Relaxed structures from a DFT study of N on an inner site of S in free-standing monolayer TiS3

They can include metastable forms and reference structures, such as a clean host or a free molecule. Learned potentials proposed many of the starting structures, and made any amorphous part.

A slab (NS143Ti48, net moment 1 μB), relaxed in r2SCAN+rVV10:
192
Lattice="20.407 0 0 0 20.027 0 0 0 22" pbc="T T F"
S 3.662 3.512 8.021
S 3.492 1.542 8.168
S 6.803 1.488 8.241
S 6.87 3.511 8.237
S 3.416 16.49 8.231
S 16.983 16.477 8.242
S 20.401 16.481 8.221
S 3.402 18.525 8.234
S 16.999 18.512 8.228
S 20.405 18.515 8.229
S 0.022 1.458 8.26
S 10.196 1.479 8.262
S 13.596 1.477 8.263
S 17.009 1.476 8.295
S 10.231 3.511 8.265
S 13.64 3.512 8.256
S 17.097 3.504 8.325
S 3.369 6.467 8.291
S 6.782 6.48 8.263
S 10.193 6.481 8.262
S 13.596 6.479 8.27
S 16.995 6.477 8.271
S 20.391 6.484 8.268
S 3.4 8.502 8.253
S 6.803 8.514 8.263
S 10.208 8.515 8.264
S 13.612 8.513 8.265
S 17.011 8.512 8.272
S 20.403 8.52 8.274
S 3.399 11.481 8.262
S 6.8 11.488 8.257
S 10.2 11.488 8.258
S 13.6 11.485 8.261
S 17.001 11.481 8.263
S 20.403 11.485 8.257
S 3.399 13.516 8.251
S 6.801 13.522 8.256
S 10.203 13.522 8.257
S 13.605 13.519 8.257
S 17.006 13.515 8.256
S 20.405 13.519 8.258
S 6.809 16.5 8.25
S 10.202 16.498 8.257
S 13.593 16.494 8.255
S 6.807 18.534 8.25
S 10.207 18.533 8.256
S 13.603 18.528 8.252
S 0.065 3.481 8.386
Ti 5.099 2.512 9.749
Ti 1.699 17.492 9.724
Ti 5.102 17.516 9.745
Ti 15.301 17.508 9.749
Ti 18.696 17.493 9.726
Ti 8.521 2.492 9.777
Ti 11.922 2.495 9.765
Ti 15.326 2.494 9.755
Ti 1.689 7.508 9.77
Ti 5.093 7.498 9.765
Ti 8.5 7.498 9.761
Ti 11.903 7.498 9.765
Ti 15.304 7.497 9.77
Ti 18.699 7.501 9.773
Ti 1.698 12.505 9.756
Ti 5.1 12.506 9.756
Ti 8.501 12.506 9.757
Ti 11.902 12.506 9.759
Ti 15.303 12.504 9.76
Ti 18.704 12.505 9.759
Ti 8.504 17.517 9.755
Ti 11.904 17.515 9.758
Ti 18.775 2.414 9.903
Ti 1.298 2.409 10.179
S 5.106 0 10.635
S 1.7 15.011 10.638
S 5.102 15.012 10.643
S 8.502 15.011 10.648
S 15.301 15.006 10.648
S 18.704 15.009 10.642
S 1.752 19.987 10.601
S 15.302 20.011 10.646
S 18.665 19.964 10.602
S 1.682 4.982 10.681
S 5.092 4.997 10.653
S 8.505 4.995 10.657
S 11.911 4.996 10.659
S 15.316 4.999 10.664
S 18.728 5.016 10.689
S 1.696 10.009 10.658
S 5.097 10.003 10.654
S 8.5 10.001 10.654
S 11.902 10.002 10.656
S 15.303 10.004 10.66
S 18.704 10.011 10.663
S 11.902 15.009 10.651
S 8.508 20.02 10.652
S 11.908 20.017 10.655
N 20.279 2.258 11.23
S 3.395 2.505 11.518
S 6.804 2.493 11.52
S 10.217 2.493 11.535
S 13.614 2.494 11.532
S -0.001 7.531 11.545
S 3.395 7.503 11.534
S 6.799 7.497 11.528
S 10.201 7.498 11.53
S 13.602 7.5 11.535
S 17.004 7.508 11.542
S -0.001 12.515 11.527
S 3.399 12.512 11.523
S 6.8 12.507 11.523
S 10.2 12.506 11.525
S 13.601 12.506 11.527
S 17.005 12.51 11.527
S 0.001 17.525 11.483
S 3.399 17.514 11.505
S 6.8 17.517 11.517
S 10.203 17.514 11.524
S 13.605 17.511 11.523
S 17.005 17.503 11.512
S 16.989 2.489 11.553
Ti 20.396 0.089 12.268
Ti 3.407 0.015 12.41
Ti 3.406 4.998 12.435
Ti 6.804 4.991 12.419
Ti 10.208 4.991 12.426
Ti 13.61 4.992 12.429
Ti 17.008 5.013 12.436
Ti 0.003 5.11 12.406
Ti 3.4 10.012 12.422
Ti 6.8 10.004 12.42
Ti 10.201 10.002 12.421
Ti 13.601 10.005 12.425
Ti 17.001 10.014 12.428
Ti 20.405 10.025 12.431
Ti -0.001 15.028 12.406
Ti 3.4 15.023 12.408
Ti 6.8 15.014 12.413
Ti 10.202 15.01 12.417
Ti 13.603 15.009 12.418
Ti 17.004 15.017 12.413
Ti 6.798 20.018 12.412
Ti 10.206 20.013 12.422
Ti 13.61 20.012 12.422
Ti 17.002 20.021 12.412
S 1.682 1.08 13.826
S 18.726 1.055 13.84
S 18.76 19.049 13.847
S 1.644 19.074 13.849
S 5.107 1.011 13.919
S 8.504 1.006 13.914
S 11.907 1.003 13.92
S 15.307 1.001 13.925
S 1.654 3.992 13.884
S 5.086 3.983 13.929
S 8.498 3.976 13.925
S 11.912 3.978 13.932
S 15.332 3.99 13.944
S 18.76 3.979 13.852
S 5.122 6.018 13.92
S 8.507 6.011 13.918
S 11.902 6.013 13.922
S 15.289 6.024 13.926
S 1.695 9.005 13.928
S 5.095 8.992 13.923
S 8.497 8.987 13.923
S 11.9 8.988 13.925
S 15.305 8.995 13.931
S 18.706 8.996 13.92
S 1.706 11.039 13.925
S 5.104 11.027 13.92
S 8.501 11.022 13.919
S 11.897 11.022 13.922
S 15.296 11.03 13.924
S 18.7 11.031 13.938
S 1.698 14.025 13.918
S 5.095 14 13.909
S 8.497 13.995 13.916
S 11.903 13.993 13.919
S 15.309 13.996 13.916
S 18.711 14.014 13.913
S 5.102 16.035 13.912
S 8.501 16.03 13.914
S 11.901 16.027 13.917
S 15.301 16.031 13.916
S 18.704 16.05 13.905
S 1.701 16.06 13.896
S 5.083 19.002 13.905
S 8.495 18.999 13.919
S 11.909 18.995 13.923
S 15.323 18.993 13.917
S 1.728 6.026 13.956
S 18.692 6.011 13.979

A slab (NS143Ti48, net moment 1 μB), relaxed in r2SCAN+rVV10:
192
Lattice="20.407 0 0 0 20.027 0 0 0 22" pbc="T T F"
S -0.001 8.55 8.043
S 20.403 1.437 8.088
S 3.373 1.471 8.135
S 6.79 1.475 8.129
S 10.2 1.475 8.13
S 13.61 1.475 8.13
S 17.026 1.47 8.136
S 0 3.467 8.101
S 6.771 3.51 8.13
S 10.204 3.509 8.124
S 13.637 3.509 8.131
S 6.779 6.478 8.133
S 10.202 6.478 8.125
S 13.625 6.476 8.136
S 3.422 8.529 8.127
S 6.806 8.511 8.14
S 10.204 8.512 8.139
S 13.603 8.51 8.141
S 16.985 8.528 8.13
S 0 11.498 8.14
S 3.4 11.503 8.119
S 6.801 11.486 8.128
S 10.203 11.484 8.127
S 13.606 11.484 8.129
S 17.007 11.501 8.119
S 0 13.531 8.093
S 3.418 13.537 8.118
S 6.811 13.52 8.127
S 10.204 13.518 8.131
S 13.598 13.519 8.127
S 16.991 13.536 8.119
S -0.001 16.48 8.119
S 3.407 16.493 8.111
S 6.805 16.494 8.123
S 10.202 16.494 8.125
S 13.6 16.493 8.124
S 16.997 16.493 8.111
S 0 18.513 8.096
S 3.409 18.528 8.112
S 6.807 18.529 8.122
S 10.204 18.529 8.125
S 13.602 18.528 8.121
S 17 18.527 8.112
S 3.331 3.5 8.202
S 17.077 3.499 8.204
S -0.001 6.52 8.196
S 3.353 6.496 8.155
S 17.052 6.495 8.156
Ti 5.077 2.483 9.631
Ti 8.494 2.494 9.623
Ti 11.911 2.494 9.624
Ti 15.328 2.482 9.633
Ti 5.084 7.499 9.638
Ti 8.497 7.491 9.63
Ti 11.908 7.49 9.631
Ti 15.322 7.497 9.64
Ti 1.667 7.605 9.647
Ti 18.738 7.603 9.649
Ti 1.705 12.532 9.613
Ti 5.104 12.51 9.626
Ti 8.504 12.501 9.63
Ti 11.904 12.5 9.63
Ti 15.303 12.509 9.626
Ti 18.702 12.531 9.614
Ti 1.704 17.505 9.606
Ti 5.104 17.511 9.62
Ti 8.504 17.512 9.625
Ti 11.903 17.512 9.625
Ti 15.302 17.511 9.62
Ti 18.702 17.505 9.606
Ti 1.613 2.44 9.689
Ti 18.791 2.44 9.691
S 1.658 4.954 10.545
S 5.071 4.988 10.536
S 8.497 4.989 10.519
S 11.906 4.989 10.52
S 15.334 4.987 10.539
S 18.746 4.953 10.546
S 5.103 10.004 10.525
S 8.503 9.996 10.526
S 11.905 9.995 10.527
S 15.304 10.003 10.526
S 1.718 10.055 10.503
S 18.689 10.054 10.504
S 1.703 15.022 10.511
S 5.106 15.012 10.517
S 8.504 15.008 10.52
S 11.903 15.007 10.521
S 15.301 15.011 10.517
S 18.704 15.022 10.512
S 1.707 19.997 10.493
S 5.099 20.011 10.516
S 8.5 20.016 10.519
S 11.906 20.016 10.519
S 15.306 20.01 10.517
S 18.698 19.997 10.493
N -0.002 2.374 11.056
S 3.386 2.471 11.408
S 6.792 2.49 11.394
S 10.202 2.49 11.39
S 13.611 2.49 11.395
S 17.018 2.47 11.411
S 3.381 7.503 11.401
S 6.797 7.49 11.398
S 10.203 7.488 11.397
S 13.61 7.49 11.4
S 17.027 7.501 11.404
S 0.002 7.653 11.374
S 0 12.538 11.381
S 3.402 12.521 11.39
S 6.803 12.506 11.395
S 10.204 12.501 11.397
S 13.605 12.505 11.395
S 17.006 12.52 11.391
S 0 17.523 11.371
S 3.4 17.513 11.384
S 6.802 17.513 11.391
S 10.203 17.513 11.393
S 13.605 17.513 11.391
S 17.006 17.511 11.384
Ti -0.001 3.977 11.873
Ti -0.002 0.011 12.192
Ti 3.368 4.978 12.312
Ti 6.792 4.981 12.276
Ti 10.202 4.981 12.283
Ti 13.612 4.981 12.278
Ti 17.037 4.977 12.32
Ti 0 10.041 12.263
Ti 3.395 10.016 12.29
Ti 6.798 9.999 12.292
Ti 10.204 9.994 12.292
Ti 13.609 9.998 12.293
Ti 17.012 10.014 12.291
Ti 0 15.021 12.28
Ti 3.403 15.017 12.282
Ti 6.803 15.009 12.287
Ti 10.204 15.006 12.288
Ti 13.604 15.008 12.287
Ti 17.004 15.016 12.282
Ti 3.401 20.017 12.281
Ti 6.799 20.012 12.287
Ti 10.202 20.012 12.285
Ti 13.606 20.011 12.287
Ti 17.004 20.015 12.282
S 1.681 1.036 13.727
S 18.723 1.031 13.733
S 1.68 8.985 13.748
S 18.729 8.981 13.748
S 18.743 19.025 13.746
S 5.1 1.004 13.785
S 8.503 1.004 13.783
S 11.902 1.003 13.784
S 15.304 1.003 13.784
S 1.64 3.977 13.836
S 5.049 3.983 13.823
S 8.482 3.972 13.796
S 11.922 3.972 13.797
S 15.355 3.983 13.826
S 18.775 3.967 13.831
S 5.137 6.008 13.797
S 8.503 6.004 13.78
S 11.892 6.003 13.781
S 15.258 6.009 13.797
S 5.086 8.99 13.792
S 8.498 8.981 13.795
S 11.91 8.981 13.796
S 15.323 8.989 13.795
S 1.711 11.021 13.803
S 5.11 11.024 13.789
S 8.505 11.016 13.789
S 11.901 11.015 13.789
S 15.297 11.024 13.788
S 18.696 11.018 13.805
S 1.698 14.004 13.779
S 5.097 13.996 13.785
S 8.501 13.991 13.789
S 11.906 13.99 13.789
S 15.31 13.996 13.786
S 18.709 14.001 13.777
S 1.703 16.039 13.78
S 5.105 16.03 13.785
S 8.505 16.025 13.787
S 11.903 16.025 13.787
S 15.302 16.03 13.784
S 18.705 16.036 13.784
S 1.663 19.031 13.75
S 5.086 18.996 13.786
S 8.498 18.996 13.788
S 11.907 18.996 13.788
S 15.319 18.995 13.788
S 1.852 5.978 13.95
S 18.552 5.969 13.957

A slab (NS143Ti48, net moment 1 μB), relaxed in r2SCAN+rVV10:
192
Lattice="20.407 0 0 0 20.027 0 0 0 22" pbc="T T F"
S 3.656 1.478 8.027
S 6.869 1.478 8.233
S 3.511 3.451 8.15
S 6.812 3.501 8.236
S 0 6.501 8.225
S 3.404 6.492 8.231
S 6.809 6.482 8.247
S 13.606 6.487 8.249
S 17.001 6.504 8.223
S 3.42 8.526 8.226
S 6.813 8.516 8.245
S 13.597 8.522 8.25
S 16.987 8.539 8.238
S 20.405 8.535 8.216
S 3.402 11.5 8.247
S 3.403 16.514 8.25
S 10.233 1.478 8.261
S 13.642 1.477 8.252
S 17.099 1.485 8.32
S 0.028 3.53 8.254
S 10.201 3.51 8.259
S 13.601 3.511 8.258
S 17.013 3.514 8.29
S 10.209 6.483 8.251
S 10.206 8.518 8.253
S 0.001 11.497 8.254
S 6.804 11.494 8.252
S 10.206 11.494 8.253
S 13.608 11.496 8.254
S 17.009 11.501 8.251
S 0 13.531 8.253
S 3.402 13.535 8.258
S 6.804 13.528 8.252
S 10.204 13.528 8.254
S 13.604 13.531 8.256
S 17.004 13.535 8.259
S 0 16.497 8.271
S 6.807 16.502 8.26
S 10.212 16.501 8.26
S 13.616 16.502 8.262
S 17.015 16.504 8.268
S 3.374 18.549 8.287
S 6.786 18.536 8.259
S 10.197 18.535 8.258
S 13.6 18.537 8.265
S 16.999 18.539 8.268
S 20.395 18.532 8.264
S 0.068 1.508 8.382
Ti 5.103 2.479 9.745
Ti 1.702 7.524 9.72
Ti 5.105 7.501 9.741
Ti 15.305 7.508 9.745
Ti 18.7 7.523 9.722
Ti 8.525 2.496 9.773
Ti 11.926 2.494 9.761
Ti 15.33 2.495 9.751
Ti 8.508 7.499 9.75
Ti 11.907 7.501 9.753
Ti 1.702 12.511 9.752
Ti 5.103 12.51 9.752
Ti 8.505 12.51 9.753
Ti 11.905 12.511 9.755
Ti 15.306 12.512 9.756
Ti 18.707 12.512 9.755
Ti 1.692 17.508 9.766
Ti 5.097 17.518 9.761
Ti 8.504 17.518 9.758
Ti 11.907 17.518 9.761
Ti 15.308 17.519 9.766
Ti 18.703 17.515 9.769
Ti 18.778 2.575 9.898
Ti 1.301 2.58 10.175
S 1.756 5.029 10.596
S 5.11 4.99 10.631
S 8.512 4.996 10.648
S 15.305 5.005 10.642
S 18.668 5.053 10.598
S 1.703 10.005 10.634
S 5.106 10.005 10.638
S 8.506 10.005 10.644
S 11.905 10.007 10.646
S 15.304 10.01 10.644
S 18.708 10.008 10.638
S 8.503 15.015 10.65
S 5.096 20.02 10.649
S 1.686 0.007 10.676
S 11.912 4.999 10.65
S 1.7 15.007 10.654
S 5.101 15.013 10.65
S 11.905 15.014 10.652
S 15.306 15.012 10.656
S 18.708 15.005 10.659
S 8.509 20.021 10.653
S 11.914 20.02 10.656
S 15.32 20.017 10.66
S 18.732 20.001 10.684
N 20.282 2.73 11.226
S 3.399 2.486 11.512
S 6.808 2.496 11.516
S 10.221 2.496 11.531
S 13.617 2.495 11.528
S 16.993 2.5 11.549
S 0.005 7.491 11.479
S 3.403 7.503 11.501
S 6.803 7.499 11.512
S 10.206 7.502 11.52
S 13.608 7.505 11.518
S 17.008 7.513 11.508
S 0.003 12.501 11.523
S 3.402 12.504 11.519
S 6.803 12.509 11.519
S 10.204 12.51 11.521
S 13.605 12.51 11.523
S 17.008 12.506 11.523
S 0.003 17.486 11.541
S 3.399 17.513 11.53
S 6.803 17.519 11.524
S 10.204 17.518 11.526
S 13.606 17.516 11.531
S 17.007 17.508 11.538
Ti 20.4 4.901 12.263
Ti 6.808 -0.002 12.415
Ti 3.41 4.975 12.405
Ti 6.802 4.998 12.408
Ti 10.21 5.003 12.418
Ti 13.614 5.004 12.417
Ti 17.006 4.996 12.408
Ti 0.003 9.988 12.402
Ti 3.403 9.993 12.404
Ti 6.804 10.003 12.409
Ti 10.205 10.006 12.413
Ti 13.606 10.007 12.414
Ti 17.008 9.999 12.409
Ti 0.001 14.991 12.427
Ti 3.403 15.004 12.419
Ti 6.803 15.012 12.416
Ti 10.204 15.014 12.418
Ti 13.605 15.011 12.421
Ti 17.005 15.003 12.424
Ti 0.007 19.907 12.402
Ti 3.409 20.018 12.43
Ti 10.212 20.025 12.422
Ti 13.614 20.024 12.425
Ti 17.011 20.003 12.432
S 18.764 1.009 13.849
S 1.687 3.911 13.823
S 18.73 3.934 13.835
S 1.649 5.943 13.842
S 18.764 5.967 13.844
S 1.658 0.999 13.877
S 5.089 1.007 13.925
S 8.501 1.013 13.921
S 11.916 1.011 13.928
S 15.335 1 13.94
S 5.111 3.978 13.913
S 8.508 3.983 13.91
S 11.91 3.986 13.916
S 15.311 3.989 13.921
S 5.086 6.014 13.901
S 8.499 6.017 13.914
S 11.913 6.021 13.919
S 15.327 6.024 13.912
S 1.705 8.957 13.892
S 5.106 8.981 13.907
S 8.505 8.986 13.91
S 11.904 8.989 13.912
S 15.304 8.986 13.912
S 18.708 8.966 13.9
S 1.701 10.992 13.913
S 5.098 11.016 13.906
S 8.501 11.021 13.912
S 11.906 11.023 13.915
S 15.312 11.02 13.912
S 18.714 11.001 13.91
S 1.71 13.977 13.922
S 5.108 13.989 13.916
S 8.505 13.994 13.915
S 11.901 13.994 13.918
S 15.3 13.986 13.92
S 18.703 13.985 13.933
S 1.698 16.012 13.923
S 5.098 16.024 13.92
S 8.5 16.029 13.919
S 11.904 16.028 13.922
S 15.309 16.021 13.927
S 18.71 16.019 13.916
S 5.126 18.998 13.915
S 8.511 19.005 13.914
S 11.906 19.003 13.919
S 15.293 18.992 13.922
S 1.732 18.992 13.952
S 18.696 19.004 13.973

A slab (NS143Ti48, charge +1), relaxed in HSE06:
192
Lattice="20.373 0 0 0 20.0266 0 0 0 22" pbc="T T F"
S 6.241 2.838 7.422
S 4.486 3.513 8.287
S 0.059 3.522 8.837
S 3.386 6.491 8.812
S 10.203 6.48 8.835
S 13.586 6.493 8.846
S 16.965 6.518 8.813
S 20.361 6.502 8.818
S 6.804 8.44 8.78
S 0.001 8.526 8.792
S 3.41 8.515 8.807
S 10.187 8.503 8.843
S 13.567 8.517 8.837
S 16.951 8.543 8.82
S 3.392 11.522 8.807
S 6.792 11.494 8.83
S 10.19 11.502 8.827
S 13.586 11.504 8.837
S 16.978 11.512 8.834
S 20.369 11.505 8.837
S -0.002 13.529 8.833
S 3.396 13.547 8.842
S 6.794 13.52 8.814
S 10.19 13.526 8.831
S 13.582 13.528 8.84
S 16.975 13.535 8.846
S 3.386 16.582 8.835
S 10.186 18.541 8.85
S 13.626 1.487 8.888
S 3.467 1.854 8.863
S 10.074 3.504 8.908
S 13.551 3.512 8.857
S 16.964 3.515 8.877
S 6.799 6.413 8.866
S 0.001 16.511 8.885
S 10.188 16.517 8.862
S 13.59 16.512 8.863
S 16.988 16.514 8.872
S 6.781 16.55 8.854
S 0 18.535 8.875
S 13.585 18.536 8.869
S 16.982 18.539 8.879
S 3.384 18.609 8.908
S 6.783 18.582 8.855
S 10.238 1.489 8.973
S 17.042 1.495 8.952
S 20.357 1.512 9.029
S 6.839 1.703 9.031
Ti 1.693 7.524 10.289
Ti 5.093 7.5 10.296
Ti 8.495 7.487 10.314
Ti 11.892 7.504 10.33
Ti 15.28 7.52 10.322
Ti 18.662 7.537 10.289
Ti 1.699 12.515 10.313
Ti 5.094 12.515 10.305
Ti 8.488 12.511 10.308
Ti 11.885 12.512 10.319
Ti 15.28 12.514 10.326
Ti 18.675 12.514 10.324
Ti 8.483 17.535 10.33
Ti 11.889 17.519 10.346
Ti 5.09 17.552 10.34
Ti 11.966 2.516 10.379
Ti 15.316 2.513 10.354
Ti 1.695 17.526 10.359
Ti 15.286 17.516 10.354
Ti 18.675 17.513 10.366
Ti 18.731 2.627 10.478
Ti 8.704 2.519 10.581
Ti 5.004 2.564 10.568
Ti 1.254 2.591 10.783
S 1.781 5.014 11.161
S 5.121 4.957 11.213
S 8.478 4.963 11.234
S 11.893 4.998 11.249
S 15.274 5.012 11.232
S 18.619 5.08 11.167
S 1.7 9.999 11.196
S 5.099 9.991 11.188
S 8.488 9.991 11.2
S 11.883 10.003 11.216
S 15.276 10.012 11.217
S 18.674 10.01 11.207
S 1.701 15.01 11.229
S 5.092 15.026 11.214
S 8.486 15.025 11.215
S 11.884 15.018 11.228
S 15.28 15.01 11.236
S 18.676 15.001 11.241
S 1.675 0.012 11.313
S 5.074 0.036 11.289
S 8.476 0.024 11.266
S 11.898 20.02 11.267
S 15.296 20.015 11.263
S 18.71 19.983 11.305
N 20.213 2.809 11.799
S 0.003 7.492 12.035
S 13.599 2.496 12.138
S 16.957 2.511 12.14
S 3.403 7.487 12.055
S 6.788 7.476 12.065
S 10.182 7.49 12.082
S 13.584 7.51 12.088
S 16.978 7.522 12.074
S 0.006 12.497 12.079
S 3.401 12.499 12.066
S 6.79 12.507 12.063
S 10.18 12.508 12.07
S 13.578 12.509 12.081
S 16.978 12.504 12.084
S 0.005 17.458 12.131
S 3.4 17.521 12.112
S 6.79 17.542 12.098
S 10.181 17.527 12.098
S 13.584 17.512 12.108
S 16.976 17.498 12.121
S 3.323 2.48 12.214
S 6.819 2.5 12.181
S 10.302 2.488 12.23
Ti 20.355 4.905 12.811
Ti 3.388 4.97 13.001
Ti 6.793 4.987 13.028
Ti 10.209 5.02 13.015
Ti 13.605 5.023 13.006
Ti 16.978 5.008 12.985
Ti 0.003 9.989 12.96
Ti 3.399 9.99 12.951
Ti 6.789 10.001 12.954
Ti 10.183 10.009 12.967
Ti 13.582 10.013 12.978
Ti 16.978 10.003 12.973
Ti 0.004 14.971 12.998
Ti 3.401 14.994 12.979
Ti 6.789 15.008 12.971
Ti 10.182 15.008 12.978
Ti 13.58 15.002 12.991
Ti 16.976 14.989 12.998
Ti 20.367 19.826 13.03
Ti 6.791 20.02 13.048
Ti 10.21 19.994 13.034
Ti 13.604 20 13.022
Ti 16.983 19.976 13.025
Ti 3.391 19.986 13.068
S 18.727 0.967 14.438
S 1.675 3.935 14.406
S 18.704 3.942 14.376
S 1.63 5.957 14.375
S 18.74 5.965 14.399
S 1.708 8.965 14.434
S 5.1 8.985 14.439
S 8.484 8.995 14.447
S 18.678 8.971 14.443
S 1.704 10.988 14.446
S 5.089 11.008 14.436
S 8.478 11.018 14.444
S 1.628 0.942 14.499
S 8.503 0.982 14.532
S 11.908 0.965 14.533
S 15.314 0.977 14.518
S 5.101 3.991 14.505
S 8.506 4.005 14.505
S 11.896 4.023 14.504
S 15.289 4.008 14.491
S 5.067 6.016 14.468
S 8.485 6.03 14.481
S 11.896 6.046 14.487
S 15.306 6.033 14.483
S 11.876 9.001 14.458
S 15.275 8.996 14.46
S 11.876 11.024 14.456
S 15.284 11.019 14.462
S 18.688 10.995 14.458
S 1.717 13.961 14.469
S 5.105 13.979 14.453
S 8.486 13.989 14.453
S 11.873 13.984 14.461
S 15.268 13.979 14.476
S 18.672 13.969 14.488
S 1.701 15.984 14.477
S 5.091 16.002 14.469
S 8.481 16.012 14.466
S 11.877 16.007 14.477
S 15.282 16.002 14.484
S 18.684 15.993 14.475
S 5.123 18.974 14.516
S 8.501 18.985 14.501
S 11.893 18.969 14.497
S 15.266 18.979 14.507
S 5.073 0.972 14.558
S 1.736 18.946 14.568
S 18.641 18.971 14.578

A slab (NS143Ti48, charge +1), relaxed in HSE06:
192
Lattice="20.373 0 0 0 20.0266 0 0 0 22" pbc="T T F"
S 4.16 3.474 7.944
S 4.129 1.526 7.962
S 6.824 1.518 8.226
S 6.807 3.485 8.214
S 0.036 1.451 8.343
S 3.388 8.468 8.331
S 6.787 8.499 8.348
S 3.393 11.482 8.348
S 6.79 11.491 8.341
S 10.184 11.491 8.345
S 13.576 11.489 8.348
S 20.368 11.487 8.344
S 3.39 13.506 8.331
S 6.788 13.514 8.339
S 10.185 13.515 8.343
S 13.579 13.512 8.346
S 16.973 13.505 8.339
S 20.367 13.51 8.34
S 3.418 16.509 8.295
S 6.803 16.511 8.328
S 10.187 16.499 8.349
S 13.563 16.495 8.341
S 16.944 16.47 8.322
S 20.365 16.478 8.297
S 3.378 18.533 8.335
S 10.184 18.523 8.347
S 13.57 18.519 8.346
S 16.955 18.494 8.309
S 20.354 18.502 8.306
S 10.153 1.487 8.402
S 13.562 1.483 8.366
S 16.956 1.475 8.376
S 10.154 3.505 8.4
S 13.585 3.51 8.364
S 17.03 3.497 8.42
S 3.362 6.444 8.411
S 6.785 6.476 8.374
S 10.187 6.49 8.36
S 13.582 6.487 8.369
S 16.973 6.484 8.375
S 20.361 6.491 8.371
S 10.191 8.513 8.36
S 13.588 8.511 8.362
S 16.981 8.508 8.367
S 20.364 8.516 8.373
S 16.97 11.482 8.352
S 6.792 18.534 8.351
S 0.013 3.47 8.506
Ti 15.299 2.491 9.844
Ti 5.086 7.497 9.844
Ti 8.493 7.507 9.842
Ti 11.89 7.506 9.848
Ti 1.693 12.505 9.824
Ti 5.089 12.505 9.823
Ti 8.486 12.505 9.826
Ti 11.882 12.504 9.831
Ti 15.275 12.503 9.832
Ti 18.67 12.504 9.829
Ti 1.685 17.487 9.786
Ti 5.089 17.51 9.813
Ti 8.492 17.507 9.831
Ti 11.884 17.507 9.836
Ti 15.27 17.497 9.822
Ti 18.654 17.479 9.788
Ti 5.128 2.496 9.939
Ti 11.941 2.497 9.871
Ti 1.68 7.51 9.855
Ti 15.281 7.504 9.854
Ti 18.666 7.509 9.859
Ti 18.701 2.378 9.953
Ti 8.632 2.495 10.001
Ti 1.216 2.384 10.286
S 1.76 19.994 10.647
S 5.12 0.011 10.715
S 8.498 0.004 10.746
S 5.103 4.982 10.743
S 1.695 10.01 10.735
S 5.088 9.997 10.727
S 8.486 9.998 10.73
S 11.883 10.001 10.737
S 15.276 10.005 10.741
S 18.671 10.015 10.743
S 1.695 15.014 10.703
S 5.091 15.017 10.709
S 8.486 15.013 10.721
S 11.879 15.008 10.728
S 15.269 15.004 10.723
S 18.667 15.006 10.711
S 18.606 19.945 10.661
S 11.885 20.018 10.746
S 15.264 20.009 10.726
S 1.662 4.98 10.774
S 8.497 4.985 10.753
S 11.892 4.995 10.754
S 15.289 4.999 10.752
S 18.697 5.028 10.783
N 20.194 2.188 11.3
S 20.366 17.525 11.533
S 3.376 2.503 11.555
S 6.836 2.497 11.62
S 13.587 2.494 11.624
S 16.952 2.482 11.627
S 3.392 7.497 11.602
S 6.791 7.492 11.598
S 10.186 7.497 11.604
S 13.581 7.502 11.61
S 16.973 7.515 11.618
S 20.37 7.555 11.625
S -0.001 12.519 11.587
S 3.393 12.514 11.581
S 6.786 12.508 11.581
S 10.18 12.505 11.587
S 13.576 12.506 11.591
S 16.974 12.512 11.59
S 3.389 17.522 11.558
S 6.785 17.523 11.579
S 10.183 17.514 11.594
S 13.579 17.507 11.591
S 16.97 17.496 11.572
S 10.249 2.493 11.673
Ti 20.346 0.084 12.309
Ti 3.392 0.012 12.462
Ti 3.393 5.011 12.503
Ti 6.798 5.001 12.513
Ti 10.203 5.013 12.523
Ti 13.596 5.005 12.513
Ti 16.979 5.03 12.514
Ti 20.366 5.175 12.503
Ti 3.393 10.02 12.489
Ti 6.787 10.008 12.486
Ti 10.184 10.008 12.492
Ti 13.579 10.012 12.498
Ti 16.972 10.024 12.501
Ti 20.37 10.042 12.502
Ti 3.39 15.026 12.466
Ti 6.784 15.012 12.475
Ti 10.182 15.004 12.485
Ti 13.578 15.004 12.487
Ti 16.973 15.015 12.477
Ti 20.368 15.031 12.464
Ti 6.79 20.008 12.501
Ti 10.199 19.989 12.516
Ti 13.594 19.996 12.501
Ti 16.969 20.008 12.479
S 18.695 1.047 13.873
S 1.672 1.08 13.855
S 1.644 4.019 13.942
S 18.732 4.012 13.921
S 18.671 16.048 13.947
S 1.696 16.059 13.937
S 1.634 19.084 13.873
S 18.73 19.05 13.892
S 5.091 1.008 13.965
S 8.494 0.985 13.993
S 11.892 0.975 13.999
S 15.283 0.985 13.985
S 5.07 3.991 13.988
S 8.491 3.996 14.006
S 11.899 4.002 14.011
S 15.31 4.003 14.007
S 1.746 6.041 14.026
S 5.113 6.016 13.98
S 8.495 6.02 13.992
S 11.89 6.026 13.994
S 15.264 6.027 13.995
S 1.692 9.024 13.983
S 5.085 9.004 13.975
S 8.48 8.999 13.976
S 11.879 9.001 13.983
S 15.28 9.009 13.989
S 18.678 9.02 13.98
S 1.708 11.048 13.977
S 5.098 11.028 13.969
S 8.484 11.023 13.97
S 11.875 11.024 13.977
S 15.268 11.033 13.982
S 18.668 11.043 13.991
S 1.691 14.035 13.96
S 5.079 14.01 13.954
S 8.475 13.996 13.964
S 11.878 13.991 13.97
S 15.282 13.999 13.968
S 18.681 14.024 13.962
S 5.091 16.033 13.954
S 8.482 16.019 13.964
S 11.876 16.014 13.971
S 15.273 16.022 13.967
S 5.061 19.01 13.958
S 8.477 18.988 13.988
S 11.893 18.978 13.99
S 15.299 18.986 13.976
S 18.645 6.034 14.056
